Relaxed structures: Fm-3m Ag(100) on Fm-3m HfC(100)

5 cells of Ag(100) on 4 of HfC(100), with [031] along [011]; the film is strained by +1.5% and +1.5% in the plane and −2.1% along its normal. The learned potential PET-MAD placed the film on the substrate, for up to three pairs of terminations. DFT then relaxed up to 6 Å on each side of the interface, with the rest of the substrate held and the rest of the film rigid, and the same atoms of each slab alone.

The interface (Ag30C20Hf20), relaxed in r2SCAN+rVV10:
70
Lattice="6.5507 0 0 0 6.5507 0 0 0 35.84" pbc="T T F"
C 1.636 1.635 7.102
C 4.912 1.635 7.102
C 1.636 4.91 7.102
C 4.912 4.91 7.102
Hf -0.001 0 7.183
Hf 3.275 0 7.183
Hf -0.001 3.275 7.183
Hf 3.275 3.275 7.183
Hf 1.638 1.639 9.441
Hf 4.913 1.639 9.441
C 3.273 3.273 9.387
C 6.549 3.273 9.387
Hf 1.638 4.914 9.441
Hf 4.913 4.914 9.441
C 3.273 6.548 9.387
C 6.549 6.548 9.387
Hf 0 0 11.719
Hf 3.275 0 11.719
C 1.638 1.638 11.719
C 4.913 1.638 11.719
Hf 0 3.275 11.719
Hf 3.275 3.275 11.719
C 1.638 4.913 11.719
C 4.913 4.913 11.719
C 3.275 0 14.045
Hf 1.636 1.636 14.01
Hf 4.911 1.639 14.01
Hf 1.639 4.912 14.01
Hf 4.914 4.914 14.01
C 0 0 14.053
C 0 3.275 14.056
C 3.275 3.275 14.053
Hf 3.275 -0.001 16.258
Hf 6.55 -0.001 16.259
C 1.626 1.627 16.34
C 4.902 1.648 16.34
Hf 3.274 3.275 16.259
Hf 6.55 3.275 16.276
C 1.647 4.902 16.34
C 4.923 4.922 16.34
Ag 1.562 1.099 18.59
Ag 4.373 1.713 18.59
Ag 2.175 4.838 18.59
Ag 4.987 5.452 18.59
Ag 6.549 3.275 19.172
Ag 3.273 0 20.649
Ag 5.911 1.195 20.81
Ag 2.076 2.637 20.811
Ag 4.468 3.912 20.809
Ag 0.635 5.354 20.81
Ag 6.547 3.275 22.737
Ag 1.335 0.68 22.791
Ag 3.954 1.937 22.791
Ag 2.592 4.612 22.791
Ag 5.21 5.869 22.79
Ag 5.893 1.309 24.767
Ag 1.962 2.619 24.767
Ag 4.583 3.93 24.767
Ag 0.652 5.24 24.767
Ag 3.272 6.55 24.767
Ag 1.304 0.652 26.777
Ag 3.924 1.963 26.777
Ag 6.544 3.273 26.777
Ag 2.614 4.583 26.777
Ag 5.234 5.893 26.777
Ag 5.887 1.309 28.738
Ag 1.957 2.619 28.738
Ag 4.577 3.929 28.738
Ag 0.647 5.239 28.738
Ag 3.267 6.55 28.738

The strained slab of Fm-3m Ag(100) alone (Ag30), relaxed in r2SCAN+rVV10:
30
Lattice="6.5507 0 0 0 6.5507 0 0 0 23.04" pbc="T T F"
Ag 1.305 0.653 6.549
Ag 3.925 1.964 6.549
Ag 6.546 3.274 6.549
Ag 2.615 4.584 6.549
Ag 5.236 5.894 6.549
Ag 5.892 1.308 8.511
Ag 1.962 2.618 8.511
Ag 4.582 3.928 8.511
Ag 0.652 5.238 8.511
Ag 3.272 6.548 8.511
Ag 1.308 0.652 10.52
Ag 3.929 1.962 10.52
Ag 6.549 3.272 10.52
Ag 2.619 4.582 10.52
Ag 5.239 5.892 10.52
Ag 5.896 1.307 12.52
Ag 1.965 2.618 12.52
Ag 4.586 3.928 12.52
Ag 0.655 5.238 12.52
Ag 3.275 6.548 12.52
Ag 1.306 0.651 14.53
Ag 3.927 1.961 14.53
Ag 6.547 3.271 14.53
Ag 2.617 4.581 14.53
Ag 5.237 5.891 14.53
Ag 5.89 1.307 16.491
Ag 1.96 2.617 16.491
Ag 4.58 3.927 16.491
Ag 0.65 5.237 16.491
Ag 3.27 6.548 16.491
